Relaxed structures: Fm-3m PtIn2(110) on R-3 TiNb3O6(10-11)

3 cells of PtIn2(110) on 2 of TiNb3O6(10-11), with [1-1-2] along [1-210]; the film is strained by +1.0% and −4.0% in the plane and +1.9% along its normal. The learned potential PET-MAD placed the film on the substrate, for up to three pairs of terminations. DFT then relaxed up to 6 Å on each side of the interface, with the rest of the substrate held and the rest of the film rigid, and the same atoms of each slab alone.

The interface (36 In, 48 Nb, 96 O, 18 Pt and 16 Ti atoms), relaxed in r2SCAN+rVV10:
214
Lattice="-4.7175 6.3415 0 -8.5246 -6.3415 0 0 0 50.4" pbc="T T F"
O -11.617 0.917 6.672
O -4.996 0.917 6.672
O -8.871 2.261 7.117
O -2.25 2.261 7.117
Nb -6.225 -3.776 7.431
Nb -4.322 2.566 7.431
O -8.122 -3.001 7.673
O -6.218 3.34 7.673
Ti -9.918 -2.551 7.874
Ti -8.014 3.79 7.874
O -5.306 -1.962 8.043
O -3.402 4.379 8.043
O -9.662 -0.673 8.142
O -3.04 -0.673 8.142
Nb -11.579 0.123 8.444
Nb -4.958 0.123 8.444
Nb -9.031 1.126 8.899
Nb -2.409 1.126 8.899
O -8.78 -5.755 9.04
O -6.877 0.586 9.04
Nb -7.931 -3.881 9.634
O -10.081 -3.308 9.586
Nb -6.028 2.46 9.634
O -8.178 3.034 9.586
Nb -5.471 -2.824 10.024
Nb -3.567 3.518 10.024
O -7.364 -2.051 10.338
O -5.46 4.29 10.338
O -11.689 -0.723 10.511
O -5.068 -0.723 10.511
O -8.806 0.357 10.834
O -2.184 0.357 10.834
Ti -7.053 -0.316 10.966
Ti -0.431 -0.316 10.966
Nb -10.726 1.01 11.079
Nb -4.105 1.01 11.079
O -8.052 -4.829 11.458
O -6.148 1.512 11.458
O -5.315 -3.519 11.926
O -3.411 2.823 11.926
O -6.934 -0.668 12.803
O -5.031 5.673 12.803
O -10.806 0.65 13.275
O -4.184 0.65 13.275
Nb -8.141 -5.199 13.629
Nb -6.238 1.143 13.629
Ti -5.179 -3.853 13.766
Ti -3.275 2.489 13.766
O -8.146 1.821 13.851
O -1.525 1.821 13.851
O -7.201 -3.45 14.209
O -5.298 2.891 14.209
O -11.519 -2.109 14.398
O -4.898 -2.109 14.398
Nb -6.833 -1.337 14.725
Nb -4.929 5.005 14.725
Nb -10.908 -0.301 15.109
Nb -4.287 -0.301 15.109
O -8.778 -0.86 15.242
O -2.157 -0.86 15.242
O -10.092 1.598 15.668
O -3.471 1.598 15.668
Nb -7.963 1.039 15.801
Nb -1.341 1.039 15.801
Nb -7.32 -4.266 16.185
Nb -5.416 2.076 16.185
O -9.254 -3.493 16.512
O -7.351 2.848 16.512
O -6.952 -2.153 16.701
O -5.048 4.189 16.701
Ti -8.974 -1.75 17.144
Ti -2.353 -1.75 17.144
O -10.724 -1.083 17.058
O -4.103 -1.083 17.058
Nb -12.632 -0.404 17.281
Nb -6.011 -0.404 17.281
O -8.065 0.088 17.635
O -1.444 0.088 17.635
O -7.218 -4.935 18.107
O -5.315 1.407 18.107
O -8.838 -2.084 18.984
O -6.934 4.258 18.984
O -6.088 -0.766 19.456
O -4.184 5.576 19.456
Nb -8.141 -0.273 19.81
Nb -1.52 -0.273 19.81
Ti -7.082 -5.269 19.947
Ti -5.179 1.073 19.947
O -10.05 0.405 20.033
O -3.429 0.405 20.033
O -9.105 -4.866 20.391
O -7.201 1.475 20.391
O -6.802 -3.525 20.579
O -4.898 2.816 20.579
Nb -8.736 -2.753 20.906
Nb -6.833 3.588 20.906
Nb -6.19 -1.717 21.29
Nb -4.287 4.625 21.29
O -10.682 -2.276 21.424
O -4.06 -2.276 21.424
O -11.996 0.182 21.849
O -5.375 0.182 21.849
Nb -9.866 -0.377 21.982
Nb -3.245 -0.377 21.982
Nb -7.32 0.66 22.367
Nb -0.699 0.66 22.367
O -9.254 1.432 22.694
O -2.633 1.432 22.694
O -8.855 -3.569 22.882
O -6.952 2.773 22.882
O -6.007 -2.499 23.24
O -4.103 3.843 23.24
Ti -10.877 -3.166 23.325
Ti -4.256 -3.166 23.325
Nb -7.915 -1.82 23.463
Nb -6.011 4.521 23.463
O -9.968 -1.328 23.817
O -3.347 -1.328 23.817
O -7.219 -0.009 24.289
O -0.597 -0.009 24.289
O -8.838 2.841 25.166
O -2.217 2.841 25.166
O -7.998 -2.191 25.641
O -6.079 4.164 25.634
Nb -10.044 -1.692 26.004
Nb -3.418 -1.677 25.979
Ti -7.075 -0.342 26.124
Ti -0.455 -0.337 26.127
O -11.951 -1.004 26.249
O -5.331 -1.003 26.166
O -2.472 0.076 26.547
O -9.094 0.054 26.562
O -8.703 -4.941 26.761
O -6.792 1.403 26.754
Nb -8.728 2.161 27.067
Nb -2.104 2.167 27.107
Nb -8.086 -3.141 27.482
Nb -6.201 3.228 27.464
O -5.958 -3.71 27.556
O -4.06 2.657 27.625
O -7.261 -1.236 28.008
O -5.373 5.114 28.037
Nb -5.157 -1.798 28.128
Nb -11.755 -1.789 28.204
Nb -2.606 -0.756 28.546
Nb -9.209 -0.777 28.573
O -4.551 0.034 28.855
O -11.127 0.002 28.964
O -8.831 1.335 29.002
O -2.241 1.341 29.059
O -7.86 -3.94 29.418
Ti -4.317 1.774 29.433
O -6.031 2.442 29.398
Ti -10.8 1.796 29.505
Nb -7.963 3.135 29.638
Nb -9.786 -3.254 29.714
O -5.267 -2.751 29.893
O -3.324 3.546 30.031
O -8.952 -1.489 30.422
O -2.612 -1.434 30.439
In -7.86 -0.155 31.947
In -3.244 -0.174 32.119
Pt -10.068 1.526 32.147
In -7.512 -3.218 32.202
In -12.252 -0.021 32.156
Pt -5.477 1.358 32.179
Pt -9.722 -4.712 32.32
In -3.452 3.119 32.256
In -7.732 2.823 32.564
Pt -12.026 -1.583 34.406
Pt -7.618 -1.576 34.36
In -5.401 -3.238 34.518
Pt -3.195 -1.63 34.459
In -5.409 -0.016 34.519
In -1.047 0.001 34.524
In -9.839 0.05 34.469
In -5.619 3.074 34.538
In -9.791 -3.183 34.551
Pt -9.647 -4.769 36.779
In -7.49 -3.143 36.766
In -12.123 -0.063 36.761
In -7.718 -0.06 36.755
In -3.29 -0.059 36.779
Pt -9.963 1.562 36.794
Pt -5.542 1.551 36.794
In -7.795 3.175 36.78
In -3.381 3.186 36.783
In -9.775 -3.23 39.054
In -5.361 -3.23 39.054
Pt -12.015 -1.608 39.054
Pt -7.601 -1.608 39.054
Pt -3.187 -1.608 39.054
In -9.842 0.014 39.054
In -5.428 0.014 39.054
In -1.014 0.014 39.054
In -5.664 3.111 39.054
In -7.483 -3.172 41.327
In -12.135 -0.05 41.331
In -7.721 -0.05 41.331
In -3.307 -0.05 41.331
In -7.787 3.17 41.327
In -3.373 3.17 41.327
Pt -9.658 -4.783 41.36
Pt -9.961 1.559 41.36
Pt -5.547 1.559 41.36
Pt -12.018 -1.613 43.537
Pt -7.604 -1.613 43.537
Pt -3.19 -1.613 43.537
In -9.794 -3.203 43.695
In -5.38 -3.203 43.695
In -9.828 -0.025 43.693
In -5.414 -0.025 43.693
In -1 -0.025 43.693
In -5.684 3.138 43.695

The strained slab of Fm-3m PtIn2(110) alone (36 In and 18 Pt atoms), relaxed in r2SCAN+rVV10:
54
Lattice="-4.7175 6.3415 0 -8.5246 -6.3415 0 0 0 25.6" pbc="T T F"
In -7.448 -3.143 7.005
In -12.133 -0.019 7.004
In -7.719 -0.019 7.004
In -3.305 -0.019 7.004
In -7.751 3.198 7.005
In -3.337 3.198 7.005
Pt -9.638 -4.752 7.197
Pt -9.942 1.59 7.197
Pt -5.528 1.59 7.197
Pt -11.996 -1.579 9.343
Pt -7.582 -1.579 9.343
Pt -3.168 -1.579 9.343
In -9.771 -3.195 9.397
In -5.357 -3.195 9.397
In -9.808 0.036 9.399
In -5.394 0.036 9.399
In -0.98 0.036 9.399
In -5.661 3.147 9.397
Pt -9.637 -4.748 11.677
In -7.467 -3.129 11.664
In -12.11 -0.026 11.663
In -7.696 -0.026 11.663
In -3.282 -0.026 11.663
Pt -9.94 1.593 11.677
Pt -5.526 1.593 11.677
In -7.771 3.212 11.664
In -3.357 3.212 11.664
In -9.755 -3.198 13.94
In -5.341 -3.198 13.94
Pt -11.996 -1.576 13.941
Pt -7.582 -1.576 13.941
Pt -3.167 -1.576 13.941
In -9.822 0.046 13.94
In -5.408 0.046 13.94
In -0.994 0.046 13.94
In -5.644 3.143 13.94
Pt -9.638 -4.751 16.247
In -7.463 -3.139 16.213
In -12.115 -0.018 16.218
In -7.701 -0.018 16.218
In -3.287 -0.018 16.218
Pt -9.941 1.591 16.247
Pt -5.527 1.591 16.247
In -7.767 3.202 16.213
In -3.353 3.202 16.213
Pt -11.998 -1.581 18.424
Pt -7.584 -1.581 18.424
Pt -3.17 -1.581 18.424
In -9.774 -3.171 18.582
In -5.36 -3.171 18.582
In -9.808 0.007 18.579
In -5.394 0.007 18.579
In -0.98 0.007 18.579
In -5.664 3.17 18.582
